Relaxed structures: LaOBr on MoTe2

In the stack, the two sheets are strained by up to about 3% to share a cell.

The stack (Br20La20Mo15O20Te30), relaxed in r2SCAN+rVV10:
105
Lattice="12.7827 0 0 -0.2454 12.7803 0 0 0 27.024" pbc="T T F"
Te 7.383 0.282 7.006
Te 3.958 1.135 7.006
Te 0.533 1.987 7.006
Te 9.891 2.837 7.006
Te 6.465 3.688 7.003
Te 3.039 4.54 7
Te 12.398 5.391 6.999
Te 8.972 6.244 6.997
Te 5.547 7.098 6.997
Te 2.123 7.951 6.999
Te 11.48 8.805 6.999
Te 8.054 9.658 7
Te 4.629 10.507 7.003
Te 1.204 11.359 7.003
Te 10.561 12.211 7.004
Mo 12.778 0.005 8.799
Mo 9.354 0.857 8.801
Mo 5.93 1.709 8.802
Mo 2.504 2.56 8.802
Mo 11.861 3.411 8.801
Mo 8.436 4.263 8.797
Mo 5.011 5.116 8.792
Mo 1.587 5.971 8.788
Mo 10.946 6.825 8.785
Mo 7.52 7.675 8.786
Mo 4.094 8.523 8.791
Mo 0.668 9.373 8.795
Mo 10.024 10.226 8.797
Mo 6.599 11.079 8.798
Mo 3.174 11.933 8.798
Te 7.384 0.277 10.595
Te 3.96 1.132 10.6
Te 0.534 1.987 10.602
Te 9.889 2.842 10.601
Te 6.462 3.697 10.596
Te 3.037 4.552 10.587
Te 12.398 5.404 10.577
Te 8.979 6.252 10.573
Te 5.556 7.098 10.579
Te 2.128 7.947 10.588
Te 11.48 8.799 10.593
Te 8.049 9.651 10.593
Te 4.622 10.501 10.59
Te 1.199 11.35 10.588
Te 10.561 12.202 10.59
Br 11.165 0.814 14.299
Br 7.305 2.086 14.296
Br 3.448 3.356 14.303
Br 12.368 4.632 14.314
Br 8.5 5.916 14.318
Br 4.637 7.201 14.309
Br 0.784 8.481 14.298
Br 9.718 9.758 14.295
Br 5.864 11.036 14.3
Br 2.002 12.317 14.302
La 4.771 0.809 15.923
La 0.912 2.087 15.923
La 9.836 3.364 15.924
La 5.976 4.642 15.925
La 2.117 5.921 15.926
La 11.04 7.2 15.926
La 7.181 8.478 15.926
La 3.321 9.755 15.925
La 12.244 11.033 15.924
La 8.385 12.312 15.923
O 0.309 0.17 17.163
O 6.701 0.17 17.157
O 2.842 1.448 17.158
O 9.233 1.448 17.164
O 5.374 2.726 17.164
O 11.764 2.726 17.158
O 1.514 4.004 17.164
O 7.905 4.004 17.158
O 4.046 5.282 17.157
O 10.437 5.283 17.164
O 0.186 6.561 17.156
O 6.577 6.561 17.165
O 2.717 7.839 17.165
O 9.11 7.84 17.156
O 5.251 9.117 17.156
O 11.642 9.117 17.165
O 1.391 10.394 17.156
O 7.783 10.394 17.164
O 3.924 11.672 17.164
O 10.315 11.672 17.156
La 11.163 0.809 18.396
La 7.303 2.087 18.397
La 3.444 3.365 18.397
La 12.367 4.642 18.396
La 8.508 5.921 18.396
La 4.649 7.199 18.397
La 0.789 8.477 18.397
La 9.713 9.756 18.397
La 5.853 11.034 18.397
La 1.994 12.312 18.396
Br 4.772 0.808 20.026
Br 0.912 2.086 20.026
Br 9.836 3.365 20.026
Br 5.976 4.643 20.026
Br 2.117 5.921 20.026
Br 11.04 7.199 20.026
Br 7.181 8.477 20.026
Br 3.322 9.755 20.026
Br 12.245 11.033 20.026
Br 8.386 12.311 20.026
